Relaxed structures from a DFT study of HF adsorbed on bare Cu(100)

They can include metastable forms and reference structures, such as a clean host or a free molecule. Learned potentials proposed many of the starting structures, and made any amorphous part.

A slab (Cu64FH), relaxed in r2SCAN+rVV10 with the first 32 atoms held:
66
Lattice="10.07 0 0 0 10.07 0 0 0 22" pbc="T T F"
Cu 1.259 1.259 5
Cu 3.776 1.259 5
Cu 6.294 1.259 5
Cu 8.811 1.259 5
Cu 1.259 3.776 5
Cu 3.776 3.776 5
Cu 6.294 3.776 5
Cu 8.811 3.776 5
Cu 1.259 6.294 5
Cu 3.776 6.294 5
Cu 6.294 6.294 5
Cu 8.811 6.294 5
Cu 1.259 8.811 5
Cu 3.776 8.811 5
Cu 6.294 8.811 5
Cu 8.811 8.811 5
Cu 0 0 6.78
Cu 2.518 0 6.78
Cu 5.035 0 6.78
Cu 7.553 0 6.78
Cu 0 2.518 6.78
Cu 2.518 2.518 6.78
Cu 5.035 2.518 6.78
Cu 7.553 2.518 6.78
Cu 0 5.035 6.78
Cu 2.518 5.035 6.78
Cu 5.035 5.035 6.78
Cu 7.553 5.035 6.78
Cu 0 7.553 6.78
Cu 2.518 7.553 6.78
Cu 5.035 7.553 6.78
Cu 7.553 7.553 6.78
Cu 1.256 1.259 8.576
Cu 3.773 1.258 8.572
Cu 6.297 1.257 8.57
Cu 8.812 1.259 8.576
Cu 1.259 3.775 8.575
Cu 3.779 3.78 8.584
Cu 6.289 3.782 8.58
Cu 8.813 3.774 8.571
Cu 1.26 6.295 8.574
Cu 3.781 6.289 8.586
Cu 6.29 6.292 8.583
Cu 8.812 6.297 8.573
Cu 1.259 8.812 8.576
Cu 3.775 8.811 8.575
Cu 6.295 8.811 8.575
Cu 8.812 8.814 8.577
Cu 0 0.001 10.315
Cu 2.518 0 10.312
Cu 5.035 -0.001 10.312
Cu 7.551 0.004 10.314
Cu 2.517 2.516 10.311
Cu 5.038 2.499 10.301
Cu 7.546 2.524 10.315
Cu 10.066 2.519 10.314
Cu 0.001 5.035 10.312
Cu 2.506 5.035 10.313
Cu 5.03 5.041 10.347
Cu 7.571 5.033 10.302
Cu 0.001 7.552 10.312
Cu 2.518 7.553 10.312
Cu 5.035 7.564 10.313
Cu 7.554 7.554 10.311
H 6.161 3.896 12.354
F 5.567 4.495 12.767

A slab (Cu64FH), relaxed in r2SCAN+rVV10 with the first 32 atoms held:
66
Lattice="10.07 0 0 0 10.07 0 0 0 22" pbc="T T F"
Cu 1.259 1.259 5
Cu 3.776 1.259 5
Cu 6.294 1.259 5
Cu 8.811 1.259 5
Cu 1.259 3.776 5
Cu 3.776 3.776 5
Cu 6.294 3.776 5
Cu 8.811 3.776 5
Cu 1.259 6.294 5
Cu 3.776 6.294 5
Cu 6.294 6.294 5
Cu 8.811 6.294 5
Cu 1.259 8.811 5
Cu 3.776 8.811 5
Cu 6.294 8.811 5
Cu 8.811 8.811 5
Cu 0 0 6.78
Cu 2.518 0 6.78
Cu 5.035 0 6.78
Cu 7.553 0 6.78
Cu 0 2.518 6.78
Cu 2.518 2.518 6.78
Cu 5.035 2.518 6.78
Cu 7.553 2.518 6.78
Cu 0 5.035 6.78
Cu 2.518 5.035 6.78
Cu 5.035 5.035 6.78
Cu 7.553 5.035 6.78
Cu 0 7.553 6.78
Cu 2.518 7.553 6.78
Cu 5.035 7.553 6.78
Cu 7.553 7.553 6.78
Cu 1.259 1.259 8.576
Cu 3.775 1.26 8.575
Cu 6.295 1.259 8.575
Cu 8.812 1.256 8.577
Cu 1.26 3.775 8.575
Cu 3.781 3.781 8.586
Cu 6.29 3.779 8.584
Cu 8.812 3.774 8.573
Cu 1.259 6.295 8.575
Cu 3.779 6.29 8.584
Cu 6.289 6.289 8.58
Cu 8.814 6.297 8.57
Cu 1.256 8.812 8.577
Cu 3.774 8.812 8.573
Cu 6.296 8.813 8.571
Cu 8.812 8.812 8.576
Cu 0 0 10.315
Cu 2.518 0.001 10.312
Cu 5.036 0.001 10.312
Cu 0.001 2.518 10.312
Cu 2.518 2.518 10.312
Cu 5.035 2.507 10.313
Cu 7.554 2.516 10.31
Cu 0.001 5.036 10.312
Cu 2.507 5.035 10.313
Cu 5.03 5.03 10.347
Cu 7.571 5.038 10.302
Cu 7.547 7.546 10.315
Cu 2.516 7.554 10.311
Cu 5.038 7.57 10.303
Cu 10.066 7.551 10.314
Cu 7.551 10.066 10.314
H 6.185 6.174 12.359
F 5.585 5.585 12.774

A slab (Cu64FH), relaxed in r2SCAN+rVV10 with the first 32 atoms held:
66
Lattice="10.07 0 0 0 10.07 0 0 0 22" pbc="T T F"
Cu 1.259 1.259 5
Cu 3.776 1.259 5
Cu 6.294 1.259 5
Cu 8.811 1.259 5
Cu 1.259 3.776 5
Cu 3.776 3.776 5
Cu 6.294 3.776 5
Cu 8.811 3.776 5
Cu 1.259 6.294 5
Cu 3.776 6.294 5
Cu 6.294 6.294 5
Cu 8.811 6.294 5
Cu 1.259 8.811 5
Cu 3.776 8.811 5
Cu 6.294 8.811 5
Cu 8.811 8.811 5
Cu 0 0 6.78
Cu 2.518 0 6.78
Cu 5.035 0 6.78
Cu 7.553 0 6.78
Cu 0 2.518 6.78
Cu 2.518 2.518 6.78
Cu 5.035 2.518 6.78
Cu 7.553 2.518 6.78
Cu 0 5.035 6.78
Cu 2.518 5.035 6.78
Cu 5.035 5.035 6.78
Cu 7.553 5.035 6.78
Cu 0 7.553 6.78
Cu 2.518 7.553 6.78
Cu 5.035 7.553 6.78
Cu 7.553 7.553 6.78
Cu 1.256 1.259 8.576
Cu 3.773 1.258 8.573
Cu 6.297 1.257 8.57
Cu 8.812 1.259 8.576
Cu 1.259 3.775 8.575
Cu 3.779 3.78 8.584
Cu 6.289 3.782 8.58
Cu 8.814 3.774 8.571
Cu 1.26 6.295 8.574
Cu 3.782 6.289 8.586
Cu 6.29 6.292 8.583
Cu 8.812 6.297 8.573
Cu 1.259 8.812 8.576
Cu 3.775 8.811 8.575
Cu 6.295 8.811 8.575
Cu 8.812 8.814 8.577
Cu 0 0.001 10.315
Cu 2.518 0 10.312
Cu 5.035 -0.001 10.312
Cu 7.551 0.005 10.314
Cu 2.516 2.516 10.31
Cu 5.038 2.499 10.302
Cu 7.547 2.524 10.315
Cu 10.066 2.519 10.314
Cu 0.002 5.035 10.312
Cu 2.507 5.035 10.313
Cu 5.029 5.041 10.347
Cu 7.571 5.033 10.302
Cu 0.001 7.552 10.312
Cu 2.518 7.553 10.312
Cu 5.035 7.563 10.313
Cu 7.554 7.554 10.31
H 6.198 3.873 12.321
F 5.613 4.466 12.755

A slab (Cu64FH), relaxed in r2SCAN+rVV10 with the first 32 atoms held:
66
Lattice="10.07 0 0 0 10.07 0 0 0 22" pbc="T T F"
Cu 1.259 1.259 5
Cu 3.776 1.259 5
Cu 6.294 1.259 5
Cu 8.811 1.259 5
Cu 1.259 3.776 5
Cu 3.776 3.776 5
Cu 6.294 3.776 5
Cu 8.811 3.776 5
Cu 1.259 6.294 5
Cu 3.776 6.294 5
Cu 6.294 6.294 5
Cu 8.811 6.294 5
Cu 1.259 8.811 5
Cu 3.776 8.811 5
Cu 6.294 8.811 5
Cu 8.811 8.811 5
Cu 0 0 6.78
Cu 2.518 0 6.78
Cu 5.035 0 6.78
Cu 7.553 0 6.78
Cu 0 2.518 6.78
Cu 2.518 2.518 6.78
Cu 5.035 2.518 6.78
Cu 7.553 2.518 6.78
Cu 0 5.035 6.78
Cu 2.518 5.035 6.78
Cu 5.035 5.035 6.78
Cu 7.553 5.035 6.78
Cu 0 7.553 6.78
Cu 2.518 7.553 6.78
Cu 5.035 7.553 6.78
Cu 7.553 7.553 6.78
Cu 1.259 1.256 8.576
Cu 3.776 1.259 8.576
Cu 6.293 1.26 8.575
Cu 8.813 1.259 8.575
Cu 1.26 3.774 8.573
Cu 3.777 3.775 8.575
Cu 6.299 3.781 8.585
Cu 8.808 3.779 8.584
Cu 1.261 6.297 8.57
Cu 3.777 6.295 8.575
Cu 6.296 6.29 8.583
Cu 8.806 6.289 8.581
Cu 1.259 8.812 8.576
Cu 3.774 8.812 8.577
Cu 6.291 8.812 8.573
Cu 8.814 8.814 8.571
Cu 2.517 0 10.315
Cu 5.036 0.001 10.312
Cu 7.553 0.001 10.312
Cu 0.002 2.516 10.31
Cu 2.518 2.518 10.312
Cu 5.035 2.518 10.312
Cu 7.552 2.507 10.313
Cu 0.019 5.037 10.302
Cu 2.519 5.036 10.312
Cu 5.025 5.035 10.313
Cu 7.547 5.03 10.347
Cu 10.065 7.548 10.314
Cu 2.514 7.551 10.314
Cu 5.034 7.554 10.31
Cu 7.555 7.571 10.303
Cu 10.069 10.066 10.314
H 8.702 6.18 12.334
F 8.108 5.597 12.768

A slab (Cu64FH), relaxed in rev-vdW-DF2 with the first 32 atoms held:
66
Lattice="10.204 0 0 0 10.204 0 0 0 22.2926" pbc="T T F"
Cu 1.276 1.276 5.067
Cu 3.826 1.276 5.067
Cu 6.378 1.276 5.067
Cu 8.928 1.276 5.067
Cu 1.276 3.826 5.067
Cu 3.826 3.826 5.067
Cu 6.378 3.826 5.067
Cu 8.928 3.826 5.067
Cu 1.276 6.378 5.067
Cu 3.826 6.378 5.067
Cu 6.378 6.378 5.067
Cu 8.928 6.378 5.067
Cu 1.276 8.928 5.067
Cu 3.826 8.928 5.067
Cu 6.378 8.928 5.067
Cu 8.928 8.928 5.067
Cu 0 0 6.87
Cu 2.551 0 6.87
Cu 5.102 0 6.87
Cu 7.653 0 6.87
Cu 0 2.551 6.87
Cu 2.551 2.551 6.87
Cu 5.102 2.551 6.87
Cu 7.653 2.551 6.87
Cu 0 5.102 6.87
Cu 2.551 5.102 6.87
Cu 5.102 5.102 6.87
Cu 7.653 5.102 6.87
Cu 0 7.653 6.87
Cu 2.551 7.653 6.87
Cu 5.102 7.653 6.87
Cu 7.653 7.653 6.87
Cu 1.276 1.276 8.685
Cu 3.827 1.276 8.686
Cu 6.378 1.276 8.686
Cu 8.929 1.276 8.687
Cu 1.276 3.827 8.686
Cu 3.828 3.828 8.688
Cu 6.378 3.825 8.685
Cu 8.928 3.827 8.687
Cu 1.276 6.378 8.686
Cu 3.825 6.378 8.685
Cu 6.377 6.377 8.682
Cu 8.931 6.378 8.683
Cu 1.276 8.929 8.687
Cu 3.827 8.928 8.687
Cu 6.378 8.931 8.683
Cu 8.929 8.929 8.686
Cu 0 0 10.446
Cu 2.551 0.001 10.446
Cu 5.103 0 10.447
Cu 0.001 2.551 10.446
Cu 2.551 2.551 10.446
Cu 5.102 2.551 10.447
Cu 7.653 2.552 10.446
Cu 0 5.102 10.447
Cu 2.551 5.102 10.447
Cu 5.104 5.104 10.447
Cu 7.653 5.106 10.444
Cu 7.649 7.649 10.443
Cu 2.551 7.653 10.446
Cu 5.106 7.653 10.444
Cu 10.203 7.653 10.447
Cu 7.653 10.203 10.447
H 6.417 6.416 12.442
F 6.278 6.282 13.37

A slab (Cu64FH), relaxed in vdW-DF2 with the first 32 atoms held:
66
Lattice="10.6168 0 0 0 10.6168 0 0 0 23.1946" pbc="T T F"
Cu 1.327 1.327 5.271
Cu 3.981 1.327 5.271
Cu 6.636 1.327 5.271
Cu 9.289 1.327 5.271
Cu 1.327 3.981 5.271
Cu 3.981 3.981 5.271
Cu 6.636 3.981 5.271
Cu 9.289 3.981 5.271
Cu 1.327 6.636 5.271
Cu 3.981 6.636 5.271
Cu 6.636 6.636 5.271
Cu 9.289 6.636 5.271
Cu 1.327 9.289 5.271
Cu 3.981 9.289 5.271
Cu 6.636 9.289 5.271
Cu 9.289 9.289 5.271
Cu 0 0 7.148
Cu 2.655 0 7.148
Cu 5.308 0 7.148
Cu 7.963 0 7.148
Cu 0 2.655 7.148
Cu 2.655 2.655 7.148
Cu 5.308 2.655 7.148
Cu 7.963 2.655 7.148
Cu 0 5.308 7.148
Cu 2.655 5.308 7.148
Cu 5.308 5.308 7.148
Cu 7.963 5.308 7.148
Cu 0 7.963 7.148
Cu 2.655 7.963 7.148
Cu 5.308 7.963 7.148
Cu 7.963 7.963 7.148
Cu 1.327 1.327 9.034
Cu 3.982 1.327 9.034
Cu 6.636 1.327 9.034
Cu 9.29 1.327 9.034
Cu 1.328 3.982 9.034
Cu 3.982 3.982 9.035
Cu 6.636 3.979 9.032
Cu 9.29 3.982 9.035
Cu 1.328 6.636 9.034
Cu 3.98 6.636 9.033
Cu 6.635 6.636 9.028
Cu 9.293 6.636 9.031
Cu 1.328 9.29 9.034
Cu 3.982 9.289 9.035
Cu 6.636 9.293 9.032
Cu 9.29 9.29 9.034
Cu 0 0 10.855
Cu 2.655 0 10.855
Cu 5.309 0 10.855
Cu 7.963 -0.001 10.855
Cu 0 2.654 10.855
Cu 2.654 2.654 10.855
Cu 5.309 2.655 10.855
Cu 7.963 2.655 10.855
Cu 0 5.309 10.855
Cu 2.655 5.309 10.855
Cu 5.313 5.312 10.855
Cu 7.96 5.313 10.852
Cu 0 7.963 10.855
Cu 2.656 7.963 10.855
Cu 5.313 7.96 10.854
Cu 7.96 7.959 10.852
H 6.74 6.655 13.018
F 6.721 6.646 13.962
